Relaxed surfaces of PbLaCuS3 (Pnma)

Miller indices refer to the conventional cell with roughly a = 8.1 Å, b = 4.2 Å, c = 16.0 Å. A slab's termination, or an adsorbate's site, needn't be the most stable one. Unless it was free, the lattice is the bulk crystal's, which may come from another functional.

A (001) slab (4 Cu, 4 La, 4 Pb and 12 S atoms), relaxed in r2SCAN+rVV10 with the first 8 atoms held:
24
Lattice="4.1168 0 0 0 8.0557 0 0 0 30.1138" pbc="T T F"
Pb 3.088 3.315 13.418
S 1.029 5.494 13.441
S 1.029 1.467 14.322
Pb 3.088 7.343 14.345
Cu 1.029 5.04 15.769
S 3.088 3.959 16.28
S 1.029 7.077 16.842
La 1.029 2.004 17.21
Cu 3.088 7.173 8.225
S 1.029 0.175 8.296
S 3.088 4.976 8.765
La 3.088 2.033 9.356
La 1.029 5.966 10.469
S 1.029 3.041 10.974
S 3.088 7.964 11.458
Cu 1.029 0.967 12.007
La 3.088 6.066 18.535
S 3.088 0.979 18.86
S 1.029 4.087 19.437
Cu 3.088 2.947 20.055
Pb 1.029 0.84 21.3
S 3.088 6.576 21.397
Pb 1.029 4.748 22.145
S 3.088 2.539 22.323

A (101) slab (8 Cu, 8 La, 8 Pb and 24 S atoms), relaxed in r2SCAN+rVV10:
48
Lattice="4.1168 0 0 0 17.8222 0 0 0 30.5902" pbc="T T F"
S 1.029 17.467 7.686
Pb 3.088 1.142 8.606
S 3.088 6.357 8.595
S 3.088 13.664 9.406
La 1.029 15.585 9.746
Cu 3.088 8.003 10.111
La 1.029 5.572 10.217
Pb 1.029 11.403 10.36
S 1.029 2.741 10.796
S 3.088 17.387 10.935
S 1.029 8.55 11.017
Cu 1.029 0.546 11.638
Cu 3.088 13.724 11.705
S 3.088 11.413 12.252
S 3.088 5.685 12.423
S 1.029 14.63 12.548
Pb 3.088 2.821 12.745
La 3.088 8.593 13.244
Cu 1.029 5.709 13.57
S 1.029 0.473 13.94
La 3.088 16.358 13.865
Pb 1.029 12.491 14.443
S 1.029 7.574 14.907
S 1.029 3.813 14.98
S 3.088 14.009 15.611
S 3.088 10.248 15.683
Pb 3.088 5.331 16.148
S 3.088 17.349 16.65
La 1.029 1.465 16.725
Cu 3.088 12.113 17.02
La 1.029 9.229 17.346
Pb 1.029 15.001 17.845
S 3.088 3.192 18.042
S 1.029 12.137 18.168
S 1.029 6.409 18.338
Cu 1.029 4.099 18.885
Cu 3.088 17.276 18.952
S 3.088 9.272 19.573
S 1.029 0.435 19.655
S 3.088 15.081 19.794
Pb 3.088 6.419 20.231
La 3.088 12.25 20.374
Cu 1.029 9.82 20.479
La 3.088 2.238 20.845
S 1.029 4.158 21.185
S 1.029 11.465 21.995
Pb 1.029 16.68 21.984
S 3.088 0.355 22.904

A (001) slab (4 Cu, 4 La, 4 Pb and 12 S atoms), relaxed in r2SCAN+rVV10:
24
Lattice="4.1168 0 0 0 8.0557 0 0 0 32.4643" pbc="T T F"
Pb 1.029 0.935 8.054
S 3.088 2.523 8.641
S 1.029 0.106 10.661
Cu 3.088 7.176 10.716
S 3.088 5.025 11.224
La 3.088 2.177 11.531
La 1.029 5.883 12.951
S 1.029 2.998 13.289
S 3.088 7.921 13.777
Cu 1.029 0.925 14.288
Pb 3.088 3.236 15.837
S 1.029 5.423 15.834
S 1.029 1.395 16.63
Pb 3.088 7.264 16.628
Cu 1.029 4.953 18.176
S 3.088 3.894 18.688
S 1.029 7.026 19.175
La 1.029 1.855 19.513
La 3.088 6.205 20.933
S 3.088 0.997 21.241
Cu 3.088 3.148 21.749
S 1.029 4.134 21.804
S 3.088 6.551 23.823
Pb 1.029 4.963 24.411

A (210) slab (16 Cu, 16 La, 16 Pb and 48 S atoms), relaxed in r2SCAN+rVV10 with the first 28 atoms held:
96
Lattice="11.519 0 0 0 15.8977 0 0 0 27.1486" pbc="T T F"
S 1.42 1.014 12.114
S 7.179 6.935 12.114
S 4.339 8.963 12.155
S 10.099 14.884 12.155
La 7.911 0.646 12.862
S 5.072 1.576 12.903
S 10.831 6.373 12.903
La 2.151 7.303 12.862
S 8.286 3.534 13.246
S 2.527 4.415 13.246
Pb 11.282 3.511 13.364
Pb 5.523 4.438 13.364
Cu 2.845 2.087 13.57
Cu 8.604 5.862 13.57
Cu 11.491 10.036 13.578
Cu 5.732 13.81 13.578
Pb 3.054 11.46 13.784
Pb 8.813 12.387 13.784
S 6.049 11.483 13.903
S 0.29 12.364 13.903
S 9.264 9.525 14.245
S 3.505 14.322 14.245
La 6.425 8.595 14.287
La 0.666 15.251 14.287
S 9.996 1.014 14.994
S 4.237 6.935 14.994
S 1.397 8.963 15.034
S 7.156 14.884 15.034
S 0.211 11.268 8.077
S 5.97 12.579 8.077
Pb 8.621 11.418 8.172
Pb 2.862 12.428 8.172
Cu 5.659 10.36 8.438
Cu 11.418 13.486 8.438
S 3.603 9.445 8.529
S 9.362 14.401 8.529
La 0.939 8.542 8.775
La 6.698 15.305 8.775
S 4.455 0.948 9.146
S 10.214 7.001 9.146
S 7.288 8.959 9.069
S 1.528 14.888 9.069
La 10.924 0.576 10.011
La 5.164 7.373 10.011
S 8.047 1.571 10.107
S 2.287 6.378 10.107
S 11.172 3.503 10.481
Pb 2.769 3.616 10.535
Pb 8.528 4.333 10.535
S 5.413 4.446 10.481
Cu 5.784 2.095 10.597
Cu 0.025 5.854 10.597
Cu 2.953 10.044 10.705
Cu 8.712 13.802 10.705
S 8.926 11.449 10.884
Pb 5.923 11.519 10.949
Pb 0.164 12.328 10.949
S 3.167 12.398 10.884
La 9.352 8.519 11.311
La 3.593 15.328 11.311
S 0.71 9.527 11.403
S 6.47 14.32 11.403
S 2.107 1.578 15.746
S 7.866 6.371 15.746
La 4.984 0.57 15.838
La 10.743 7.379 15.838
Pb 8.412 3.57 16.2
Pb 2.653 4.379 16.2
S 5.409 3.5 16.264
S 11.169 4.449 16.264
Cu 11.383 2.096 16.444
Cu 5.624 5.853 16.444
Cu 8.552 10.044 16.551
Pb 0.048 11.565 16.614
Pb 5.808 12.282 16.614
Cu 2.792 13.803 16.551
S 3.163 11.452 16.668
S 8.923 12.395 16.668
S 6.289 9.52 17.041
S 0.529 14.327 17.041
La 3.412 8.525 17.138
La 9.172 15.322 17.138
S 9.881 8.897 18.003
S 4.122 14.95 18.003
S 7.048 1.01 18.079
S 1.289 6.939 18.079
La 1.878 0.593 18.373
La 7.638 7.356 18.373
S 10.733 1.497 18.62
S 4.974 6.452 18.62
Cu 8.677 2.411 18.71
Cu 2.917 5.537 18.71
Pb 5.714 3.469 18.976
Pb 11.474 4.48 18.976
S 2.606 3.319 19.071
S 8.366 4.63 19.071

A (011) slab (12 Cu, 12 La, 12 Pb and 36 S atoms), relaxed in r2SCAN+rVV10:
72
Lattice="8.0557 0 0 0 16.4221 0 0 0 27.8283" pbc="T T F"
Pb 0.472 5.322 8.095
Pb 3.556 13.533 8.095
S 7.913 8.107 8.406
S 4.171 16.318 8.406
S 0.945 2.174 8.868
S 3.083 10.385 8.868
La 6.16 1.776 9.23
La 5.923 9.987 9.23
Cu 6.619 6.85 9.706
Cu 5.465 15.061 9.706
S 6.456 4.613 9.781
S 5.628 12.824 9.781
Cu 2.571 3.296 9.929
S 2.455 5.555 9.857
Cu 1.457 11.507 9.929
S 1.573 13.766 9.857
La 2.07 0.166 10.515
La 1.958 8.377 10.515
S 4.943 7.943 10.732
S 7.14 16.154 10.732
S 4.104 2.282 11.3
S 7.979 10.493 11.3
Pb 0.576 4.257 11.867
Pb 3.452 12.468 11.867
Pb 4.704 5.058 12.038
Pb 7.379 13.269 12.038
S 0.075 6.948 12.56
S 3.953 15.16 12.56
S 0.983 1.236 13.035
S 3.045 9.447 13.035
La 6.057 0.821 13.171
La 6.026 9.032 13.171
Cu 3 2.236 13.456
Cu 1.028 10.447 13.456
S 6.53 3.698 13.825
S 5.553 11.909 13.825
S 2.503 4.513 14.003
S 1.525 12.725 14.003
Cu 7.028 5.975 14.372
Cu 5.056 14.186 14.372
La 2.029 7.39 14.657
La 1.999 15.601 14.657
S 5.01 6.975 14.793
S 7.073 15.186 14.793
S 4.103 1.263 15.268
S 7.981 9.474 15.268
Pb 0.676 3.153 15.79
Pb 3.352 11.364 15.79
Pb 4.604 3.954 15.961
Pb 7.48 12.166 15.961
S 0.076 5.929 16.528
S 3.951 14.14 16.528
S 0.915 0.268 17.096
S 3.112 8.479 17.096
La 6.098 8.045 17.313
La 5.985 16.256 17.313
Cu 6.599 4.915 17.9
Cu 5.485 13.126 17.9
S 6.483 2.657 17.971
S 2.428 3.598 18.047
S 5.601 10.868 17.971
S 1.6 11.809 18.047
Cu 2.591 1.361 18.122
Cu 1.437 9.572 18.122
La 2.132 6.435 18.598
La 1.896 14.646 18.598
S 4.972 6.037 18.96
S 7.111 14.248 18.96
S 3.885 0.104 19.423
S 0.143 8.315 19.423
Pb 4.499 2.889 19.734
Pb 7.584 11.101 19.734

A (001) slab (8 Cu, 8 La, 8 Pb and 24 S atoms), relaxed in r2SCAN+rVV10 with the first 27 atoms held:
48
Lattice="4.1168 0 0 0 8.0557 0 0 0 46.0116" pbc="T T F"
S 1.029 1.467 14.322
Pb 3.088 7.343 14.345
Cu 1.029 5.04 15.769
S 3.088 3.959 16.28
S 1.029 7.077 16.842
La 1.029 2.004 17.21
La 3.088 6.052 18.502
S 3.088 0.979 18.87
S 1.029 4.096 19.432
Cu 3.088 3.016 19.943
Pb 1.029 0.713 21.367
S 3.088 6.589 21.39
S 3.088 2.561 22.271
Pb 1.029 4.741 22.294
Cu 3.088 7.043 23.718
S 1.029 0.068 24.229
S 3.088 5.006 24.791
La 3.088 2.024 25.159
La 1.029 6.031 26.451
S 1.029 3.049 26.819
S 3.088 7.987 27.381
Cu 1.029 1.012 27.892
Pb 3.088 3.315 29.316
S 1.029 5.494 29.339
S 1.029 1.467 30.22
Pb 3.088 7.343 30.243
Cu 1.029 5.04 31.667
Cu 3.088 7.188 8.225
S 1.029 0.19 8.3
S 3.088 4.987 8.757
La 3.088 2.048 9.366
La 1.029 5.974 10.461
S 1.029 3.053 10.985
S 3.088 7.969 11.462
Cu 1.029 0.975 12.004
S 1.029 5.512 13.428
Pb 3.088 3.336 13.454
S 3.088 3.958 32.18
S 1.029 7.076 32.748
La 1.029 2.007 33.082
La 3.088 6.07 34.441
S 3.088 0.987 34.74
S 1.029 4.091 35.329
Cu 3.088 2.947 35.947
Pb 1.029 0.856 37.186
S 3.088 6.586 37.295
Pb 1.029 4.761 38.038
S 3.088 2.548 38.215
